Relaxed structures from a DFT study of a Si dangling bond (backed by two Si and one O) near the interface of HfO2/nitrided SiO2 on Si(001)

They can include metastable forms and reference structures, such as a clean host or a free molecule. Learned potentials proposed many of the starting structures, and made any amorphous part.

A reaction's end (H5Hf33N8O122Si124, net moment 1 μB), relaxed in r2SCAN:
292
Lattice="10.8885 0 0 0 10.8885 0 0.129 1.8907 38.3862" pbc="T T T"
O 0.407 6.096 -0.001
O 2.316 8.243 0.054
Si 6.545 1.245 0.312
Si 1.719 2.232 0.252
Si 10.12 4.981 0.279
Si 7.031 7.449 0.277
Si 9.186 9.75 0.331
H 7.717 4.568 0.403
Si 4.745 10.535 0.424
Si 3.902 4.446 0.516
Si 1.32 7.177 0.844
Si 8.145 5.718 1.398
Si 2.839 0.54 1.511
Si 5.565 3.131 1.539
Si 0.103 3.254 1.644
Si 5.526 8.664 1.65
Si 8.155 0.398 1.776
Si 10.789 8.712 1.769
Si 2.796 5.853 2.019
Si 1.433 10.085 2.939
Si 4.136 1.859 2.993
Si 9.585 1.862 2.967
Si 6.855 4.524 2.994
Si 4.197 7.345 3.107
Si 9.478 7.258 3.073
Si 6.835 9.927 3.148
Si 1.366 4.488 3.218
Si 0.083 0.522 4.35
Si 5.45 0.47 4.395
Si 8.224 3.199 4.371
Si 5.554 5.931 4.409
Si 10.874 5.928 4.443
Si 2.755 8.706 4.373
Si 2.8 3.15 4.466
Si 8.183 8.594 4.487
Si 6.845 1.833 5.724
Si 1.404 7.312 5.734
Si 9.602 10.014 5.719
Si 1.412 1.817 5.811
Si 4.156 4.572 5.753
Si 9.541 4.551 5.798
Si 4.102 10.026 5.789
Si 6.855 7.26 5.856
Si 8.213 0.474 7.078
Si 0.044 3.203 7.145
Si 5.503 3.196 7.108
Si 2.776 5.937 7.088
Si 0.041 8.654 7.104
Si 2.757 0.467 7.18
Si 8.217 5.905 7.193
Si 5.467 8.654 7.15
Si 9.541 1.826 8.473
Si 4.132 1.863 8.502
Si 6.826 4.549 8.502
Si 1.425 4.587 8.479
Si 4.116 7.273 8.491
Si 9.612 7.282 8.513
Si 1.377 9.984 8.496
Si 6.863 10.026 8.484
Si 8.204 3.213 9.836
Si 2.718 8.597 9.828
Si 8.212 8.634 9.838
Si 10.903 11.36 9.83
Si 5.504 0.51 9.858
Si 2.775 3.243 9.863
Si 0.108 5.935 9.892
Si 5.465 5.899 9.86
Si 4.079 9.978 11.104
Si 1.359 1.876 11.158
Si 6.826 1.935 11.234
Si 9.6 4.546 11.187
Si 6.866 7.239 11.188
Si 9.588 9.968 11.202
Si 4.098 4.606 11.293
Si 1.485 7.248 11.325
Si 5.378 8.554 12.436
Si 2.723 11.368 12.42
Si 8.222 11.407 12.452
Si 0.044 3.219 12.599
Si 8.281 5.902 12.563
Si 0.079 8.612 12.603
Si 5.466 3.305 12.672
Si 2.844 5.93 12.819
Si 6.717 10.053 13.554
Si 3.988 1.856 13.819
Si 9.55 1.784 13.897
Si 1.446 10.025 13.867
Si 9.646 7.247 13.995
Si 1.371 4.548 14.108
Si 6.888 4.684 14.055
Si 4.316 7.301 14.199
Si 7.838 8.477 14.739
Si 5.203 11.146 14.947
Si 8.378 3.317 15.22
Si 3.034 8.979 15.238
Si 0.218 11.494 15.213
Si 2.425 2.816 15.304
Si 6.499 6.69 15.364
Si 10.601 5.583 15.497
O 9.519 4.389 15.608
O 4.161 10.099 15.644
O 1.286 1.713 15.797
H 8.006 9.129 16.044
O 5.985 0.998 16.133
O 10.371 10.683 16.43
H 3.117 3.307 16.518
O 7.857 2.721 16.649
O 2.275 8.559 16.624
O 7.274 6.701 16.907
O 10.796 5.862 17.11
Si 7.009 1.483 17.249
O 7.995 11.14 17.586
Si 9.411 10.359 17.681
O 2.292 6.255 17.832
O 4.463 7.798 17.829
O 9.25 8.724 17.828
Si 2.831 7.769 17.938
Si 7.979 7.708 18.029
Si 0.874 5.677 18.404
O 6.062 1.99 18.454
O 6.817 8.736 18.478
O 1.405 4.148 18.793
O 4.21 3.932 18.872
O 10.102 11 19.005
Si 5.421 8.214 19.072
Si 5.64 3.282 19.307
O 8.293 6.715 19.322
N 2.399 8.322 19.454
N 6.891 4.325 19.59
Si 2.791 4.204 19.663
O 0.265 6.39 19.739
O 2.718 11.066 19.845
O 5.72 6.875 19.951
O 4.823 9.413 19.961
Si 7.019 5.913 20.081
Si 3.22 9.569 20.231
O 8.391 1.9 20.303
Si 9.583 11.746 20.332
O 2.786 5.509 20.586
O 2.841 2.876 20.688
O 0.08 1.683 20.906
O 5.481 2.676 20.924
O 9.784 4.221 21.102
Hf 1.804 7.274 21.206
O 9.392 10.592 21.436
Hf 7.737 3.523 21.451
Hf 9.745 6.328 21.5
O 10.773 8.257 21.597
Hf 1.933 11.527 21.584
Si 4.081 2.753 21.748
N 7.578 5.687 21.685
Si 10.602 3.026 21.877
N 2.688 9.43 21.866
O 8.332 8.206 21.969
Si 9.583 9.195 22.184
O 0.642 5.883 22.318
O 3.603 1.387 22.498
O 1.072 3.319 22.632
O 9.328 2.496 22.737
O 4.078 3.97 22.813
O 2.989 6.742 22.871
O 5.48 8.159 23.044
Hf 7.118 7.136 23.257
O 7.003 3.395 23.396
Hf 2.15 4.939 23.421
O 1.356 11.3 23.504
O 9.222 6.338 23.664
Hf 3.649 8.528 23.673
O 9.698 9.578 23.761
O 1.449 8.362 24.31
Hf 8.36 2.297 24.55
Hf 3.068 1.265 24.592
O 4.937 2.107 24.632
Hf 5.349 4.121 24.558
O 6.382 5.876 24.769
O 7.1 11.564 24.762
Hf 0.562 9.987 24.949
O 1.083 5.639 24.989
O 3.591 10.269 25.037
O 2.046 3.011 25.053
O 3.607 4.918 25.147
O 7.501 8.288 25.065
O 9.815 11.827 25.079
O 9.908 3.653 25.183
Hf 9.938 5.642 25.349
Hf 8.309 10.09 25.35
O 3.746 7.642 25.512
Hf 0.327 2.285 25.97
Hf 1.945 7.227 26.006
O 1.493 11.495 26.012
O 9.946 9.481 26.301
O 7.714 2.576 26.445
Hf 5.775 1.409 26.479
Hf 6.914 6.853 26.548
O 5.331 3.59 26.622
O 8.487 5.728 26.642
O 3.653 1.61 26.705
Hf 3.215 3.78 26.848
O 1.432 9.065 26.757
O 10.867 6.697 27.05
Hf 3.061 10.391 27.2
O 5.582 8.188 27.339
O 7.697 10.885 27.279
O 10.222 1.798 27.633
O 1.395 3.232 27.595
O 2.618 5.932 27.642
O 5.092 10.63 27.562
O 5.842 5.762 27.928
O 8.094 8.206 28.011
Hf 10.082 8.488 28.001
Hf 8.287 1.806 28.275
O 6.209 1.947 28.43
Hf 6.566 9.549 28.543
Hf 4.386 7.171 28.622
O 3.081 8.787 28.638
O 1.916 11.227 28.668
O 3.874 3.81 28.844
Hf 5.928 3.91 28.807
Hf 0.894 5.737 28.866
Hf 0.72 1.967 29.201
O 7.919 3.601 29.327
O 10.306 10.024 29.271
O 0.554 7.673 29.364
O 10.694 4.089 29.517
O 5.604 8.313 29.845
Hf 1.523 9.594 29.937
O 9.524 1.704 29.99
O 4.625 6.052 30.334
O 7.358 10.489 30.278
O 2.049 5.667 30.37
O 1.977 2.877 30.603
Hf 3.414 4.372 30.799
O 5.52 3.582 30.889
Hf 9.289 3.702 30.892
O 0.844 11.603 30.941
O 8.792 5.595 31.124
O 3.019 9.803 31.157
Hf 9.721 10.915 31.221
Hf 5.451 7.469 31.735
O 0.176 9.276 31.655
Si 6.69 10.667 31.857
N 5.542 11.96 32.071
Si 6.04 2.671 32.156
O 7.726 2.77 32.31
O 0.128 4.111 32.343
Hf 1.177 2.263 32.401
N 5.704 9.384 32.387
Si 8.45 6.394 32.495
O 9.098 7.9 32.518
N 10.119 1.706 32.618
O 6.873 6.488 32.637
O 0.531 6.677 32.6
Hf 3.987 10.472 32.65
Si 10.695 8.132 32.725
N 8.157 10.977 32.664
O 3.073 3.855 32.813
O 3.959 6.955 32.892
Si 8.584 12.479 33.299
Si 10.866 5.355 33.368
O 5.572 3.463 33.496
O 2.593 12.047 33.495
O 9.268 5.58 33.66
O 2.889 9.485 33.982
Si 4.132 3.882 34.073
O 0.284 8.645 34.177
Si 3.935 6.805 34.493
O 0.702 5.062 34.79
Si 1.786 8.645 34.788
O 8.279 1.892 34.881
O 1.046 2.535 34.852
O 4.208 5.262 34.869
Si 2.496 1.76 35.017
O 2.458 7.191 35.043
O 3.686 2.81 35.208
O 5.122 7.679 35.201
Si 0.445 3.798 35.767
O 9.749 3.704 35.995
O 1.564 9.32 36.229
Si 8.687 2.522 36.335
O 2.512 11.699 36.282
O 4.223 9.704 36.573
Si 5.135 8.363 36.661
Si 2.727 10.214 36.869
O 7.403 3.096 37.168
O 1.241 3.743 37.155
O 6.58 8.819 37.211
H 9.833 6.391 37.325
O 9.564 12.383 37.264
H 4.652 12.071 37.392
O 4.513 7.288 37.682
O 2.952 5.273 38.282
O 8.287 10.453 38.284

A reaction's end (H5Hf33N8O122Si124, net moment 1 μB), relaxed in r2SCAN:
292
Lattice="10.8885 0 0 0 10.8885 0 0.129 1.8907 38.3862" pbc="T T T"
O 0.255 6.106 0.013
O 2.261 8.245 0.051
Si 6.537 1.252 0.296
Si 1.693 2.231 0.255
Si 7.032 7.478 0.323
Si 9.174 9.771 0.329
Si 9.978 4.983 0.383
Si 4.728 10.559 0.422
Si 3.869 4.447 0.504
Si 1.243 7.171 0.816
Si 2.834 0.568 1.521
Si 5.561 3.151 1.502
Si 0.081 3.258 1.645
Si 8.245 5.965 1.644
Si 5.499 8.691 1.652
Si 8.141 0.418 1.774
Si 10.783 8.75 1.771
Si 2.748 5.864 1.986
Si 6.873 4.545 2.932
Si 1.43 10.111 2.942
Si 4.142 1.892 2.99
Si 9.574 1.871 2.974
Si 9.484 7.337 3.127
Si 4.161 7.355 3.082
Si 1.345 4.504 3.217
Si 6.819 9.952 3.151
Si 0.079 0.543 4.355
Si 5.444 0.5 4.396
Si 8.214 3.225 4.356
Si 5.545 5.942 4.362
Si 2.746 8.723 4.372
Si 2.799 3.18 4.462
Si 10.875 5.956 4.457
Si 8.173 8.655 4.522
Si 6.841 1.864 5.722
Si 4.159 4.602 5.743
Si 1.402 7.336 5.743
Si 9.598 10.058 5.743
Si 1.41 1.844 5.806
Si 9.53 4.576 5.793
Si 6.837 7.276 5.836
Si 4.095 10.048 5.784
Si 8.21 0.515 7.088
Si 0.039 3.23 7.139
Si 5.497 3.224 7.104
Si 2.781 5.964 7.087
Si 0.036 8.68 7.111
Si 5.459 8.673 7.142
Si 2.751 0.49 7.176
Si 8.204 5.931 7.184
Si 4.127 1.887 8.496
Si 9.539 1.861 8.48
Si 1.423 4.612 8.472
Si 6.821 4.574 8.5
Si 4.114 7.299 8.494
Si 9.603 7.305 8.508
Si 1.373 10.011 8.498
Si 6.859 10.049 8.476
Si 10.9 0.498 9.831
Si 8.2 3.244 9.838
Si 2.714 8.623 9.829
Si 8.207 8.659 9.834
Si 5.499 0.533 9.851
Si 2.77 3.266 9.859
Si 5.462 5.925 9.86
Si 0.104 5.959 9.885
Si 4.077 10.003 11.103
Si 1.358 1.901 11.157
Si 6.823 1.958 11.23
Si 9.599 4.574 11.187
Si 6.864 7.263 11.187
Si 9.584 9.992 11.2
Si 4.094 4.63 11.289
Si 1.479 7.272 11.322
Si 5.376 8.578 12.433
Si 2.723 11.393 12.42
Si 8.219 11.431 12.449
Si 0.042 3.244 12.597
Si 8.28 5.93 12.564
Si 0.075 8.637 12.601
Si 5.463 3.328 12.669
Si 2.84 5.954 12.816
Si 6.715 10.076 13.55
Si 3.988 1.88 13.819
Si 9.549 1.807 13.894
Si 1.446 10.047 13.865
Si 9.645 7.273 13.998
Si 1.37 4.571 14.106
Si 6.887 4.706 14.052
Si 4.314 7.323 14.194
Si 7.834 8.501 14.739
Si 5.203 11.168 14.945
Si 8.377 3.339 15.217
Si 3.033 9 15.236
Si 0.218 11.516 15.209
Si 2.424 2.84 15.303
Si 6.497 6.71 15.361
Si 10.601 5.605 15.497
O 9.516 4.413 15.606
O 4.16 10.121 15.641
O 1.284 1.736 15.795
H 7.993 9.152 16.045
O 5.99 1.013 16.131
O 10.373 10.701 16.424
H 3.114 3.331 16.517
O 7.858 2.74 16.646
O 2.279 8.578 16.624
O 7.276 6.719 16.902
O 10.8 5.879 17.11
Si 7.013 1.499 17.246
O 8 11.158 17.585
Si 9.415 10.376 17.676
O 2.297 6.272 17.828
O 4.468 7.815 17.827
O 9.255 8.74 17.821
Si 2.836 7.786 17.936
Si 7.984 7.723 18.024
Si 0.881 5.692 18.401
O 6.067 2.004 18.453
O 6.824 8.752 18.478
O 1.413 4.164 18.79
O 4.218 3.948 18.87
O 10.109 11.013 19.001
Si 5.427 8.229 19.07
Si 5.647 3.297 19.305
O 8.3 6.729 19.316
N 2.406 8.337 19.453
N 6.899 4.338 19.587
Si 2.799 4.218 19.66
O 0.273 6.404 19.738
O 2.726 11.079 19.844
O 5.727 6.887 19.947
O 4.83 9.426 19.962
Si 7.027 5.927 20.077
Si 3.228 9.583 20.231
O 8.399 1.912 20.301
Si 9.592 11.758 20.328
O 2.794 5.523 20.584
O 2.849 2.89 20.685
O 0.088 1.696 20.902
O 5.489 2.69 20.922
O 9.793 4.234 21.099
Hf 1.813 7.288 21.204
Hf 7.746 3.536 21.447
O 9.403 10.605 21.433
Hf 9.754 6.341 21.498
O 10.782 8.269 21.595
Hf 1.94 11.541 21.583
Si 4.089 2.766 21.745
N 7.587 5.701 21.681
Si 10.61 3.038 21.873
N 2.696 9.443 21.866
O 8.341 8.219 21.966
Si 9.593 9.208 22.182
O 0.651 5.895 22.316
O 3.611 1.4 22.496
O 1.081 3.33 22.63
O 9.337 2.507 22.734
O 4.087 3.982 22.811
O 2.998 6.754 22.868
O 5.489 8.171 23.042
Hf 7.128 7.148 23.254
O 7.012 3.408 23.393
Hf 2.159 4.951 23.417
O 1.365 11.312 23.503
O 9.231 6.35 23.661
Hf 3.658 8.54 23.671
O 9.708 9.59 23.759
O 1.458 8.372 24.309
Hf 8.37 2.308 24.546
Hf 3.078 1.276 24.59
O 4.947 2.118 24.63
Hf 5.358 4.132 24.556
O 6.392 5.887 24.765
O 7.11 11.575 24.76
Hf 0.572 9.997 24.948
O 1.093 5.649 24.986
O 3.6 10.279 25.035
O 2.057 3.022 25.052
O 3.617 4.929 25.145
O 7.511 8.299 25.062
O 9.825 11.838 25.077
O 9.918 3.663 25.179
Hf 9.948 5.651 25.345
Hf 8.32 10.101 25.348
O 3.756 7.653 25.51
Hf 0.338 2.296 25.966
Hf 1.955 7.236 26.005
O 1.504 11.505 26.011
O 9.956 9.49 26.298
O 7.724 2.589 26.441
Hf 5.785 1.42 26.477
Hf 6.926 6.862 26.545
O 5.341 3.601 26.62
O 8.498 5.736 26.638
O 3.664 1.62 26.704
Hf 3.226 3.791 26.847
O 1.441 9.073 26.758
O 10.878 6.702 27.048
Hf 3.072 10.4 27.197
O 5.592 8.196 27.335
O 7.708 10.896 27.276
O 10.235 1.808 27.629
O 1.405 3.244 27.593
O 2.629 5.941 27.64
O 5.104 10.64 27.558
O 5.855 5.77 27.925
O 8.106 8.215 28.005
Hf 10.095 8.494 27.996
Hf 8.297 1.82 28.269
O 6.219 1.958 28.427
Hf 6.578 9.557 28.537
Hf 4.399 7.179 28.62
O 3.094 8.796 28.636
O 1.929 11.235 28.667
O 3.886 3.82 28.843
Hf 5.939 3.921 28.81
Hf 0.904 5.74 28.864
Hf 0.732 1.976 29.197
O 7.929 3.608 29.333
O 10.319 10.03 29.266
O 0.566 7.678 29.36
O 10.708 4.09 29.521
O 5.619 8.32 29.84
Hf 1.535 9.599 29.934
O 9.534 1.708 29.981
O 4.642 6.057 30.329
O 7.375 10.491 30.274
O 2.061 5.676 30.367
O 1.994 2.881 30.602
Hf 3.425 4.38 30.8
O 5.526 3.588 30.893
Hf 9.305 3.699 30.9
O 0.853 11.61 30.938
O 8.812 5.596 31.128
O 3.024 9.801 31.164
Hf 9.731 10.921 31.21
O 0.184 9.281 31.649
Hf 5.478 7.47 31.728
Si 6.704 10.668 31.851
N 5.553 11.958 32.062
Si 6.044 2.669 32.155
O 7.729 2.774 32.308
O 0.153 4.12 32.341
Hf 1.188 2.269 32.396
N 5.72 9.385 32.382
Si 8.471 6.394 32.498
O 9.115 7.901 32.524
N 10.121 1.73 32.597
O 6.894 6.487 32.641
O 0.551 6.684 32.606
Hf 4.003 10.471 32.649
Si 10.713 8.139 32.724
N 8.172 10.981 32.658
O 3.084 3.871 32.817
O 3.992 6.96 32.891
Si 8.592 12.485 33.29
Si 10.888 5.359 33.371
O 5.574 3.443 33.505
O 2.607 12.054 33.489
O 9.29 5.58 33.661
O 2.92 9.493 34.001
Si 4.141 3.886 34.079
O 0.311 8.66 34.171
Si 3.966 6.811 34.492
O 1.041 2.524 34.849
O 0.717 5.055 34.794
Si 1.812 8.636 34.783
O 8.29 1.889 34.873
O 4.256 5.271 34.868
Si 2.497 1.759 35.014
O 2.475 7.175 35.016
O 3.671 2.826 35.216
O 5.131 7.71 35.208
Si 0.443 3.79 35.765
O 9.745 3.711 35.985
H 7.049 5.755 36.124
O 1.598 9.273 36.241
Si 8.689 2.523 36.327
O 2.515 11.677 36.262
H 7.629 6.094 36.44
O 4.25 9.715 36.628
Si 5.141 8.358 36.687
Si 2.735 10.203 36.878
O 7.394 3.078 37.155
O 1.228 3.72 37.158
O 6.586 8.756 37.291
O 9.573 12.397 37.263
H 4.625 12.098 37.392
O 4.469 7.268 37.655
O 2.925 5.269 38.275
O 8.262 10.487 38.266

A reaction's end (H5Hf33N8O122Si124, net moment 1 μB), relaxed in r2SCAN:
292
Lattice="10.8885 0 0 0 10.8885 0 0.129 1.8907 38.3862" pbc="T T T"
O 0.286 6.11 0.012
O 2.318 8.205 0.044
Si 6.555 1.242 0.263
Si 1.696 2.251 0.262
Si 7.026 7.473 0.346
Si 9.181 9.749 0.323
Si 9.985 5.01 0.368
Si 4.731 10.576 0.441
Si 3.878 4.484 0.46
Si 1.283 7.152 0.818
Si 5.969 3.484 0.952
Si 2.833 0.586 1.528
Si 0.076 3.278 1.645
Si 8.282 5.998 1.678
Si 5.495 8.699 1.664
Si 8.145 0.412 1.766
Si 10.815 8.748 1.761
Si 2.767 5.835 2.017
Si 6.893 4.546 2.908
Si 1.436 10.117 2.949
Si 9.578 1.867 2.966
Si 4.021 1.841 3.117
Si 4.162 7.354 3.092
Si 9.507 7.371 3.138
Si 1.327 4.51 3.235
Si 6.819 9.962 3.152
Si 8.206 3.216 4.344
Si 0.072 0.542 4.359
Si 5.448 0.504 4.415
Si 5.541 5.92 4.35
Si 2.746 8.724 4.378
Si 2.74 3.192 4.524
Si 10.869 5.971 4.472
Si 8.168 8.663 4.527
Si 6.84 1.871 5.733
Si 1.369 1.833 5.848
Si 4.151 4.605 5.755
Si 9.515 4.576 5.79
Si 1.401 7.341 5.757
Si 6.832 7.263 5.827
Si 4.089 10.043 5.797
Si 9.59 10.061 5.752
Si 8.203 0.517 7.098
Si 5.49 3.226 7.113
Si 2.776 5.967 7.101
Si 0.03 8.683 7.119
Si 5.457 8.66 7.145
Si 2.745 0.487 7.189
Si 10.896 3.233 7.161
Si 8.196 5.929 7.187
Si 4.121 1.887 8.505
Si 9.52 1.861 8.501
Si 1.413 4.612 8.478
Si 6.813 4.577 8.508
Si 4.108 7.299 8.507
Si 9.596 7.304 8.512
Si 1.365 10.01 8.511
Si 6.852 10.043 8.48
Si 10.893 0.499 9.841
Si 2.707 8.623 9.84
Si 8.202 8.657 9.84
Si 5.493 0.529 9.857
Si 8.184 3.247 9.854
Si 2.762 3.266 9.865
Si 5.456 5.925 9.871
Si 0.097 5.959 9.893
Si 4.071 10.003 11.111
Si 1.352 1.901 11.165
Si 6.811 1.956 11.24
Si 9.591 4.575 11.195
Si 6.859 7.262 11.195
Si 9.578 9.99 11.207
Si 4.086 4.628 11.297
Si 1.472 7.271 11.33
Si 5.37 8.576 12.44
Si 2.718 11.394 12.427
Si 8.213 11.43 12.455
Si 10.925 3.244 12.603
Si 8.275 5.93 12.573
Si 0.068 8.636 12.61
Si 5.454 3.326 12.678
Si 2.833 5.953 12.823
Si 6.71 10.075 13.556
Si 3.981 1.879 13.829
Si 9.544 1.805 13.899
Si 1.443 10.046 13.87
Si 9.64 7.273 14.007
Si 1.364 4.57 14.112
Si 6.882 4.703 14.058
Si 4.309 7.321 14.2
Si 7.827 8.501 14.746
Si 5.199 11.166 14.951
Si 8.373 3.336 15.223
Si 3.03 8.998 15.242
Si 0.214 11.515 15.213
Si 2.417 2.839 15.311
Si 6.494 6.707 15.366
Si 10.597 5.603 15.503
O 9.51 4.413 15.61
O 4.157 10.119 15.648
O 1.278 1.735 15.802
O 5.989 1.01 16.135
H 7.979 9.15 16.055
O 10.37 10.695 16.424
H 3.107 3.331 16.525
O 2.277 8.574 16.629
O 7.858 2.734 16.651
O 7.276 6.712 16.905
O 10.799 5.872 17.116
Si 7.014 1.493 17.251
O 8 11.151 17.587
Si 9.415 10.369 17.678
O 2.299 6.265 17.828
O 4.47 7.809 17.827
O 9.256 8.733 17.821
Si 2.838 7.779 17.939
Si 7.986 7.717 18.025
Si 0.884 5.685 18.405
O 6.068 1.997 18.458
O 6.826 8.746 18.478
O 1.417 4.157 18.793
O 4.223 3.943 18.871
O 10.112 11.006 19.001
Si 5.43 8.221 19.072
Si 5.652 3.292 19.307
O 8.303 6.723 19.316
N 2.41 8.329 19.456
N 6.905 4.332 19.587
Si 2.803 4.212 19.662
O 0.277 6.397 19.741
O 2.729 11.072 19.844
O 5.73 6.88 19.947
O 4.833 9.419 19.963
Si 7.032 5.92 20.078
Si 3.231 9.576 20.233
O 8.403 1.906 20.301
Si 9.597 11.752 20.329
O 2.798 5.517 20.585
O 2.855 2.883 20.685
O 0.094 1.69 20.9
O 5.495 2.686 20.924
O 9.798 4.228 21.099
Hf 1.818 7.281 21.208
Hf 7.752 3.53 21.448
O 9.41 10.599 21.433
Hf 9.759 6.334 21.501
O 10.788 8.262 21.596
Hf 1.945 11.536 21.583
Si 4.095 2.76 21.746
N 7.592 5.695 21.682
Si 10.617 3.032 21.873
N 2.701 9.437 21.868
O 8.347 8.213 21.967
Si 9.599 9.201 22.182
O 0.656 5.888 22.319
O 3.618 1.393 22.495
O 1.087 3.323 22.628
O 9.343 2.5 22.733
O 4.093 3.976 22.812
O 3.004 6.747 22.87
O 5.495 8.165 23.042
Hf 7.133 7.142 23.255
O 7.02 3.402 23.393
Hf 2.166 4.943 23.419
O 1.371 11.307 23.503
O 9.237 6.343 23.661
Hf 3.664 8.533 23.672
O 9.715 9.584 23.758
O 1.464 8.365 24.309
Hf 8.378 2.301 24.546
Hf 3.086 1.271 24.589
O 4.955 2.111 24.628
Hf 5.366 4.127 24.556
O 6.399 5.881 24.766
O 7.118 11.569 24.758
Hf 0.579 9.991 24.948
O 2.065 3.017 25.049
O 1.101 5.643 24.988
O 3.607 10.273 25.032
O 3.625 4.923 25.147
O 7.519 8.291 25.061
O 9.833 11.832 25.076
O 9.927 3.656 25.177
Hf 9.956 5.644 25.345
Hf 8.327 10.094 25.347
O 3.762 7.648 25.511
Hf 0.346 2.289 25.965
Hf 1.962 7.23 26.006
O 1.512 11.499 26.009
O 9.963 9.484 26.297
O 7.733 2.581 26.441
Hf 5.794 1.414 26.474
Hf 6.937 6.854 26.546
O 5.351 3.595 26.619
O 8.507 5.725 26.638
O 3.672 1.614 26.702
Hf 3.236 3.785 26.847
O 1.446 9.067 26.758
O 10.885 6.695 27.048
Hf 3.081 10.393 27.194
O 5.601 8.187 27.331
O 7.716 10.889 27.273
O 10.244 1.802 27.628
O 1.416 3.237 27.591
O 2.637 5.934 27.641
O 5.113 10.632 27.552
O 5.867 5.763 27.927
O 8.116 8.208 28.002
Hf 10.106 8.487 27.995
Hf 8.306 1.809 28.27
O 6.228 1.951 28.425
Hf 6.585 9.55 28.532
Hf 4.408 7.172 28.617
O 3.104 8.789 28.631
O 1.939 11.229 28.662
O 3.897 3.814 28.844
Hf 5.951 3.913 28.81
Hf 0.914 5.734 28.866
Hf 0.744 1.971 29.196
O 7.94 3.596 29.334
O 10.33 10.022 29.265
O 0.578 7.672 29.36
O 10.722 4.079 29.522
O 5.626 8.314 29.836
Hf 1.551 9.595 29.931
O 9.547 1.699 29.978
O 4.646 6.054 30.33
O 7.373 10.49 30.262
O 2.069 5.668 30.37
O 2.008 2.875 30.603
Hf 3.437 4.375 30.803
O 5.539 3.585 30.894
Hf 9.318 3.688 30.9
O 0.87 11.604 30.934
O 8.828 5.587 31.119
O 3.047 9.808 31.149
Hf 9.75 10.911 31.203
O 0.207 9.277 31.65
Hf 5.484 7.467 31.726
Si 6.713 10.664 31.842
N 5.566 11.956 32.064
Si 6.058 2.667 32.157
O 7.742 2.767 32.308
O 0.164 4.116 32.348
Hf 1.203 2.266 32.397
N 5.729 9.382 32.38
Si 8.482 6.391 32.484
O 9.127 7.899 32.506
N 10.136 1.724 32.586
O 6.906 6.484 32.625
O 0.561 6.68 32.603
Hf 4.013 10.47 32.646
N 8.186 10.969 32.642
Si 10.723 8.134 32.72
O 3.098 3.861 32.82
O 4.01 6.946 32.899
Si 8.609 12.471 33.277
Si 10.893 5.359 33.372
O 5.59 3.445 33.505
O 2.609 12.046 33.5
O 9.294 5.582 33.655
O 2.915 9.477 33.971
Si 4.155 3.879 34.083
O 0.309 8.649 34.173
Si 3.973 6.803 34.5
O 1.056 2.543 34.845
O 0.712 5.068 34.803
Si 1.816 8.631 34.775
O 8.318 1.851 34.862
O 4.255 5.261 34.879
Si 2.501 1.763 35.021
O 2.479 7.171 35.011
O 3.692 2.811 35.217
O 5.139 7.696 35.227
Si 0.448 3.797 35.768
O 9.751 3.689 35.983
O 1.616 9.285 36.227
Si 8.713 2.483 36.314
O 2.475 11.704 36.289
O 4.274 9.803 36.538
Si 5.097 8.406 36.678
Si 2.747 10.222 36.864
O 7.405 3.012 37.125
O 1.229 3.742 37.165
O 6.535 8.727 37.342
O 9.601 12.367 37.257
H 4.595 12.117 37.417
H 9.599 6.394 37.456
O 4.246 7.426 37.627
O 2.959 5.256 38.287
H 6.937 6.088 38.303
O 8.254 10.477 38.259
